Relaxed structures from a DFT study of interstitial Cl at the 30° Shockley partial in Si (Fd-3m)

They can include metastable forms and reference structures, such as a clean host or a free molecule. Learned potentials proposed many of the starting structures, and made any amorphous part.

The defect in the dipole's cell (ClSi576), relaxed in r2SCAN:
577
Lattice="20.5541 -18.8822 0.9265 19.5229 18.8822 -0.7957 0 0 15.3992" pbc="T T T"
Si 11.998 9.027 -0.312
Si 27.567 9.827 -0.271
Si 16.498 5.886 -0.153
Si 25.376 6.68 -0.192
Si 25.361 9.027 -0.192
Si 14.239 9.801 -0.193
Si 14.275 12.166 -0.161
Si 16.547 3.531 -0.091
Si 23.167 5.889 -0.139
Si 18.723 6.668 -0.13
Si 18.708 9.024 -0.138
Si 20.93 9.809 -0.138
Si 20.943 12.165 -0.102
Si 16.513 12.951 -0.103
Si 23.161 12.953 -0.132
Si 23.198 15.308 -0.061
Si 16.574 15.31 -0.021
Si 18.813 16.108 -0.008
Si 12.379 -0.412 0.143
Si 14.55 0.388 0.068
Si 12.425 -2.779 0.269
Si 25.751 -2.721 0.262
Si 28.083 -6.656 0.415
Si 10.29 -6.034 0.436
Si 10.287 -3.725 0.439
Si 30.358 -5.937 0.545
Si 8.05 -6.724 0.555
Si 5.881 -2.771 0.674
Si 5.953 -0.391 0.853
Si 3.789 0.412 0.946
Si 30.661 -3.661 1.037
Si 32.846 -2.772 1.043
Si 39.55 -0.405 1.073
Si 37.356 0.397 1.128
Si 4.066 2.766 1.168
Si 6.335 3.53 1.248
Si 32.857 -0.39 1.332
Si 6.379 5.894 1.325
Si 33.114 3.604 1.432
Si 33.133 5.944 1.476
Si 8.629 6.645 1.523
Si 30.908 2.859 1.63
Si 28.699 6.717 1.593
Si 28.689 9.056 1.623
Si 10.893 9.804 1.607
Si 9.186 -0.624 1.72
Si 10.949 2.693 1.681
Si 13.136 5.876 1.682
Si 26.502 5.898 1.714
Si 15.362 9.023 1.745
Si 24.252 9.805 1.742
Si 24.341 2.752 1.829
Si 13.172 3.514 1.761
Si 26.542 3.543 1.753
Si 19.838 5.883 1.802
Si 15.367 6.663 1.758
Si 22.054 6.669 1.787
Si 22.036 9.021 1.782
Si 17.592 9.807 1.786
Si 17.617 12.166 1.824
Si 24.255 12.153 1.774
Si 19.843 12.956 1.834
Si 28.846 -0.394 1.899
Si 24.463 0.4 1.918
Si 17.674 2.743 1.855
Si 19.89 3.529 1.854
Si 19.896 15.312 1.912
Si 22.119 16.111 1.888
Si 15.595 -0.402 2.04
Si 22.262 -0.398 1.961
Si 11.246 0.367 2.04
Si 17.798 0.391 1.997
Si 17.962 -16.115 2.098
Si 20.189 -15.319 2.082
Si 20.176 -3.536 2.11
Si 15.726 -2.755 2.129
Si 22.391 -2.749 2.113
Si 20.24 -12.962 2.154
Si 15.822 -12.159 2.205
Si 22.471 -12.179 2.172
Si 15.823 -9.81 2.23
Si 22.487 -9.82 2.201
Si 18.039 -9.027 2.195
Si 24.721 -9.043 2.25
Si 18.017 -6.674 2.182
Si 24.706 -6.682 2.226
Si 13.573 -5.907 2.244
Si 20.234 -5.89 2.172
Si 13.529 -3.554 2.195
Si 26.904 -3.543 2.221
Si 11.388 -9.065 2.345
Si 26.939 -5.9 2.315
Si 9.172 -2.883 2.33
Si 30.902 0.597 2.256
Si 29.205 -9.855 2.411
Si 11.377 -6.726 2.371
Si 31.489 -6.704 2.523
Si 6.944 -5.953 2.499
Si 6.964 -3.615 2.549
Si 29.115 -2.707 2.459
Si 33.743 -5.94 2.706
Si 7.257 0.365 2.702
Si 33.921 -3.593 2.908
Si 36.129 -2.776 2.892
Si 2.718 -0.403 2.864
Si 0.527 0.401 2.919
Si 36.311 -0.411 3.064
Si 34.148 0.394 3.16
Si 7.478 2.705 3.156
Si 34.206 2.773 3.312
Si 32.027 6.716 3.418
Si 9.749 3.43 3.54
Si 29.79 3.709 3.517
Si 9.754 5.821 3.482
Si 29.787 6.02 3.527
Si 11.993 6.633 3.588
Si 25.388 6.678 3.647
Si 12.006 9.007 3.557
Si 27.581 9.813 3.575
Si 14.314 2.734 3.726
Si 27.648 2.768 3.676
Si 16.492 5.881 3.698
Si 23.177 5.888 3.706
Si 18.717 6.666 3.72
Si 18.707 9.023 3.712
Si 25.367 9.029 3.652
Si 14.245 9.79 3.671
Si 20.929 9.811 3.711
Si 14.28 12.153 3.715
Si 20.949 12.168 3.747
Si 23.169 12.958 3.715
Si 27.692 0.398 3.788
Si 21.018 2.745 3.784
Si 16.538 3.524 3.76
Si 23.225 3.535 3.752
Si 16.517 12.945 3.762
Si 23.219 15.314 3.786
Si 18.949 -0.396 3.911
Si 25.518 -0.397 3.881
Si 14.437 0.384 3.947
Si 21.151 0.393 3.883
Si 16.62 15.301 3.882
Si 18.836 16.107 3.874
Si 21.276 -16.113 4.001
Si 16.889 -15.31 4.049
Si 23.519 -15.321 4.026
Si 19.054 -2.749 4.023
Si 12.225 -0.43 4.049
Si 16.92 -12.955 4.113
Si 23.577 -12.962 4.1
Si 19.14 -12.171 4.088
Si 19.148 -9.815 4.117
Si 21.372 -9.033 4.122
Si 21.351 -6.677 4.105
Si 16.904 -5.893 4.107
Si 23.576 -5.897 4.134
Si 16.847 -3.541 4.052
Si 23.52 -3.542 4.058
Si 12.417 -2.775 4.125
Si 25.739 -2.742 4.097
Si 25.82 -12.189 4.167
Si 12.509 -9.834 4.241
Si 25.846 -9.822 4.189
Si 14.714 -9.03 4.165
Si 14.695 -6.681 4.157
Si 28.087 -9.045 4.308
Si 28.096 -6.668 4.263
Si 10.247 -5.914 4.292
Si 10.227 -3.553 4.302
Si 8.047 -6.723 4.405
Si 30.338 -5.859 4.382
Si 30.371 -3.473 4.377
Si 5.922 -2.79 4.517
Si 6.133 -0.428 4.641
Si 32.663 -2.736 4.714
Si 30.935 0.605 4.706
Si 3.925 0.393 4.752
Si 32.992 -0.398 5.043
Si 39.506 -0.404 4.972
Si 37.317 0.403 5.042
Si 4.084 2.757 5.008
Si 6.348 3.518 5.083
Si 6.387 5.886 5.166
Si 33.131 3.616 5.252
Si 33.139 5.953 5.321
Si 30.93 2.863 5.351
Si 8.633 6.642 5.369
Si 10.881 9.828 5.446
Si 10.921 2.677 5.548
Si 13.129 5.859 5.542
Si 28.693 6.725 5.486
Si 28.688 9.062 5.494
Si 28.974 -0.357 5.648
Si 13.158 3.494 5.619
Si 26.531 3.555 5.597
Si 19.839 5.885 5.648
Si 26.494 5.907 5.568
Si 15.363 6.65 5.614
Si 22.054 6.67 5.63
Si 15.365 9.009 5.602
Si 22.035 9.021 5.629
Si 17.596 9.798 5.641
Si 24.248 9.809 5.584
Si 24.251 12.154 5.626
Si 17.676 2.745 5.7
Si 24.334 2.752 5.683
Si 19.889 3.531 5.697
Si 17.624 12.156 5.679
Si 19.851 12.951 5.686
Si 22.143 16.11 5.741
Si 15.625 -0.402 5.843
Si 22.238 -0.399 5.834
Si 17.818 0.393 5.814
Si 24.433 0.398 5.8
Si 19.924 15.307 5.774
Si 20.188 -15.315 5.942
Si 17.961 -16.11 5.962
Si 20.239 -12.958 6.008
Si 22.469 -12.172 6.025
Si 18.04 -9.025 6.046
Si 18.014 -6.673 6.035
Si 20.231 -5.89 6.023
Si 13.534 -3.557 6.042
Si 20.169 -3.537 5.96
Si 15.729 -2.755 5.968
Si 22.382 -2.75 5.959
Si 11.091 0.347 5.991
Si 15.827 -12.154 6.051
Si 15.824 -9.805 6.081
Si 22.489 -9.813 6.051
Si 24.723 -9.034 6.1
Si 24.715 -6.671 6.073
Si 13.578 -5.909 6.086
Si 26.916 -3.512 6.054
Si 11.389 -9.066 6.17
Si 11.381 -6.73 6.171
Si 26.949 -5.878 6.151
Si 29.148 -2.678 6.16
Si 29.205 -9.858 6.259
Si 31.458 -6.674 6.342
Si 9.146 -2.872 6.309
Si 6.939 -5.956 6.353
Si 6.947 -3.62 6.429
Si 33.701 -5.906 6.542
Si 33.751 -3.537 6.652
Si 36.013 -2.765 6.705
Si 2.784 -0.402 6.668
Si 0.591 0.402 6.737
Si 7.092 0.394 6.657
Si 36.161 -0.399 6.945
Si 9.143 -0.62 6.966
Si 7.449 2.723 7.027
Si 33.955 0.425 7.051
Si 34.16 2.788 7.164
Si 29.842 3.558 7.347
Si 9.747 5.827 7.336
Si 32.029 6.721 7.266
Si 9.734 3.439 7.397
Si 29.827 5.917 7.367
Si 11.986 6.642 7.436
Si 11.997 9.019 7.394
Si 27.567 9.83 7.424
Si 27.648 2.786 7.513
Si 25.367 6.696 7.487
Si 25.357 9.039 7.497
Si 14.236 9.803 7.508
Si 14.265 12.171 7.539
Si 27.826 0.439 7.568
Si 14.329 2.732 7.575
Si 21.004 2.746 7.632
Si 16.548 3.528 7.611
Si 23.208 3.541 7.596
Si 16.5 5.882 7.551
Si 23.164 5.893 7.555
Si 18.724 6.665 7.572
Si 18.711 9.021 7.566
Si 20.933 9.807 7.564
Si 20.947 12.163 7.602
Si 16.506 12.951 7.598
Si 23.165 12.951 7.57
Si 23.207 15.306 7.648
Si 25.618 -0.386 7.698
Si 21.098 0.393 7.733
Si 16.566 15.311 7.687
Si 18.809 16.108 7.701
Si 21.293 -16.112 7.847
Si 12.38 -0.413 7.843
Si 18.9 -0.398 7.767
Si 14.551 0.386 7.768
Si 16.864 -15.314 7.903
Si 23.533 -15.322 7.869
Si 23.584 -12.963 7.945
Si 19.133 -12.172 7.94
Si 16.835 -3.539 7.902
Si 23.517 -3.534 7.898
Si 19.039 -2.75 7.87
Si 25.738 -2.735 7.925
Si 16.91 -12.957 7.965
Si 25.826 -12.194 8.011
Si 19.147 -9.815 7.967
Si 25.847 -9.825 8.035
Si 14.709 -9.032 8.015
Si 21.371 -9.032 7.972
Si 14.684 -6.683 8.01
Si 21.353 -6.675 7.953
Si 16.895 -5.892 7.959
Si 23.578 -5.891 7.978
Si 12.426 -2.779 7.968
Si 12.495 -9.815 8.092
Si 28.089 -6.662 8.102
Si 10.291 -6.033 8.135
Si 10.288 -3.725 8.138
Si 30.339 -3.445 8.112
Si 28.086 -9.042 8.153
Si 30.323 -5.837 8.213
Si 8.051 -6.722 8.252
Si 5.888 -2.772 8.38
Si 32.602 -2.714 8.56
Si 5.956 -0.391 8.556
Si 3.792 0.411 8.65
Si 39.55 -0.405 8.779
Si 37.357 0.398 8.835
Si 4.067 2.766 8.87
Si 6.335 3.53 8.949
Si 32.824 -0.37 8.982
Si 6.379 5.894 9.024
Si 33.115 3.615 9.127
Si 33.134 5.953 9.174
Si 8.628 6.646 9.222
Si 30.9 2.897 9.317
Si 28.696 6.73 9.288
Si 28.688 9.065 9.321
Si 10.877 9.834 9.288
Si 9.189 -0.624 9.421
Si 10.95 2.692 9.382
Si 26.507 3.606 9.411
Si 13.137 5.875 9.385
Si 26.486 5.943 9.396
Si 15.36 9.026 9.444
Si 24.254 9.804 9.442
Si 24.327 2.763 9.518
Si 13.174 3.513 9.463
Si 19.84 5.882 9.503
Si 15.367 6.664 9.459
Si 22.055 6.668 9.486
Si 22.039 9.02 9.483
Si 17.592 9.808 9.487
Si 17.613 12.167 9.522
Si 24.258 12.151 9.476
Si 19.841 12.955 9.535
Si 22.238 -0.394 9.646
Si 28.817 -0.344 9.564
Si 24.431 0.407 9.586
Si 17.675 2.742 9.556
Si 19.89 3.528 9.554
Si 19.891 15.312 9.616
Si 22.117 16.109 9.592
Si 15.595 -0.402 9.741
Si 11.248 0.367 9.741
Si 17.798 0.391 9.696
Si 17.963 -16.114 9.8
Si 20.19 -15.318 9.784
Si 20.161 -3.536 9.802
Si 15.727 -2.754 9.83
Si 22.368 -2.745 9.791
Si 20.24 -12.961 9.855
Si 15.823 -12.154 9.904
Si 22.471 -12.178 9.872
Si 15.824 -9.806 9.93
Si 22.487 -9.819 9.9
Si 18.04 -9.025 9.895
Si 24.72 -9.041 9.947
Si 18.016 -6.674 9.881
Si 24.704 -6.678 9.919
Si 13.574 -5.905 9.944
Si 20.233 -5.89 9.87
Si 13.53 -3.552 9.895
Si 26.878 -3.526 9.883
Si 29.094 -2.684 9.9
Si 30.882 0.637 9.908
Si 11.39 -9.06 10.045
Si 26.933 -5.888 9.992
Si 9.177 -2.884 10.032
Si 29.202 -9.855 10.105
Si 11.378 -6.723 10.071
Si 31.452 -6.666 10.171
Si 6.947 -5.955 10.2
Si 6.97 -3.617 10.252
Si 33.699 -5.909 10.378
Si 7.26 0.366 10.404
Si 33.739 -3.545 10.473
Si 36.01 -2.774 10.542
Si 2.718 -0.404 10.567
Si 0.527 0.4 10.621
Si 36.277 -0.418 10.753
Si 34.108 0.383 10.844
Si 7.48 2.707 10.857
Si 34.192 2.766 11.006
Si 32.029 6.723 11.118
Si 9.75 3.433 11.24
Si 29.784 3.74 11.207
Si 9.754 5.824 11.18
Si 29.786 6.044 11.225
Si 11.996 9.026 11.239
Si 27.58 0.549 11.343
Si 27.606 2.881 11.329
Si 11.989 6.646 11.283
Si 27.583 9.813 11.278
Si 14.316 2.733 11.428
Si 16.493 5.881 11.398
Si 23.176 5.891 11.407
Si 18.718 6.666 11.421
Si 25.386 6.684 11.352
Si 18.708 9.023 11.411
Si 25.367 9.032 11.357
Si 14.234 9.809 11.357
Si 20.931 9.809 11.412
Si 14.26 12.178 11.385
Si 20.949 12.166 11.446
Si 23.171 12.954 11.416
Si 21.017 2.746 11.486
Si 16.54 3.524 11.462
Si 23.222 3.538 11.451
Si 16.501 12.954 11.45
Si 16.547 15.312 11.539
Si 23.221 15.311 11.485
Si 18.948 -0.396 11.612
Si 25.469 -0.371 11.554
Si 14.44 0.384 11.649
Si 21.148 0.394 11.581
Si 18.789 16.108 11.554
Si 21.275 -16.114 11.702
Si 16.879 -15.314 11.747
Si 23.519 -15.321 11.727
Si 23.48 -3.539 11.736
Si 19.056 -2.748 11.725
Si 25.683 -2.725 11.741
Si 12.228 -0.43 11.75
Si 16.916 -12.958 11.812
Si 23.576 -12.962 11.8
Si 19.137 -12.172 11.788
Si 19.146 -9.815 11.817
Si 21.37 -9.033 11.821
Si 21.349 -6.677 11.805
Si 16.906 -5.891 11.808
Si 23.575 -5.895 11.828
Si 16.849 -3.54 11.754
Si 30.339 -3.467 11.821
Si 12.42 -2.775 11.827
Si 25.819 -12.189 11.866
Si 12.512 -9.829 11.942
Si 25.842 -9.822 11.886
Si 14.716 -9.026 11.865
Si 14.696 -6.678 11.858
Si 28.081 -6.668 11.94
Si 28.082 -9.045 12.002
Si 10.248 -5.914 11.994
Si 30.311 -5.846 12.046
Si 10.23 -3.553 12.004
Si 8.049 -6.724 12.107
Si 5.923 -2.791 12.217
Si 6.134 -0.429 12.341
Si 30.903 0.634 12.345
Si 32.605 -2.733 12.389
Si 3.926 0.394 12.451
Si 32.939 -0.4 12.734
Si 39.491 -0.406 12.666
Si 37.296 0.396 12.731
Si 4.085 2.757 12.707
Si 6.349 3.52 12.782
Si 33.124 3.611 12.949
Si 6.388 5.889 12.865
Si 30.917 2.874 13.04
Si 33.138 5.95 13.021
Si 8.634 6.647 13.067
Si 10.877 9.842 13.135
Si 28.809 -2.479 13.224
Si 28.812 -0.156 13.159
Si 10.922 2.679 13.247
Si 13.127 5.866 13.235
Si 28.695 6.725 13.194
Si 28.689 9.061 13.199
Si 13.158 3.499 13.317
Si 26.527 3.562 13.308
Si 19.841 5.884 13.349
Si 26.493 5.913 13.277
Si 15.361 6.657 13.308
Si 22.057 6.669 13.334
Si 15.359 9.02 13.289
Si 22.037 9.02 13.331
Si 17.591 9.804 13.334
Si 24.251 9.803 13.292
Si 24.252 12.15 13.329
Si 17.679 2.744 13.402
Si 24.331 2.759 13.384
Si 19.893 3.53 13.402
Si 17.617 12.163 13.367
Si 19.845 12.953 13.379
Si 22.129 16.11 13.428
Si 15.629 -0.403 13.546
Si 22.234 -0.397 13.537
Si 17.823 0.393 13.519
Si 24.424 0.407 13.501
Si 19.903 15.31 13.452
Si 20.18 -15.318 13.64
Si 17.95 -16.116 13.658
Si 20.235 -12.96 13.707
Si 15.825 -12.155 13.75
Si 22.466 -12.174 13.725
Si 18.04 -9.026 13.747
Si 18.016 -6.673 13.736
Si 20.233 -5.89 13.724
Si 13.537 -3.557 13.744
Si 20.174 -3.536 13.664
Si 26.786 -3.527 13.722
Si 15.733 -2.755 13.672
Si 22.388 -2.748 13.664
Si 11.091 0.348 13.69
Si 15.824 -9.806 13.781
Si 22.487 -9.814 13.751
Si 24.722 -9.036 13.799
Si 24.712 -6.671 13.773
Si 13.579 -5.908 13.787
Si 26.953 -5.888 13.84
Si 11.39 -9.066 13.872
Si 11.382 -6.73 13.873
Si 29.203 -9.851 13.953
Si 31.466 -6.652 14.01
Si 9.147 -2.872 14.009
Si 6.939 -5.957 14.054
Si 6.947 -3.621 14.128
Si 33.71 -5.908 14.238
Si 33.723 -3.546 14.35
Si 35.99 -2.766 14.4
Si 2.779 -0.403 14.362
Si 0.586 0.401 14.428
Si 7.093 0.395 14.356
Si 36.143 -0.401 14.64
Si 9.143 -0.62 14.664
Si 7.45 2.725 14.726
Cl 30.312 -2.183 14.833
Si 33.925 0.402 14.752
Si 34.145 2.771 14.865
Si 9.747 5.829 15.033
Si 32.029 6.714 14.967
Si 9.734 3.442 15.095
Si 29.848 3.538 15.058
Si 29.829 5.902 15.072
Si 11.986 6.647 15.131
Si 27.655 2.761 15.219
Si 27.825 0.407 15.276
Si 14.329 2.734 15.272
Si 21.011 2.744 15.338
Si 23.217 3.538 15.307
Si 25.611 -0.379 15.402
Si 21.111 0.391 15.446
Si 21.29 -16.113 15.543
Si 18.909 -0.398 15.473
Si 16.852 -15.324 15.6
Si 23.531 -15.322 15.566
Si 23.583 -12.962 15.643
Si 19.129 -12.176 15.64
Si 16.841 -3.539 15.606
Si 23.529 -3.535 15.61
Si 19.047 -2.75 15.577
Si 16.905 -12.964 15.663
Si 25.828 -12.193 15.71
Si 19.146 -9.818 15.667
Si 25.848 -9.823 15.735
Si 14.708 -9.034 15.716
Si 21.371 -9.033 15.673
Si 14.685 -6.684 15.71
Si 21.356 -6.675 15.654
Si 16.895 -5.892 15.659
Si 23.583 -5.892 15.683
Si 12.494 -9.82 15.792
Si 28.089 -9.042 15.853
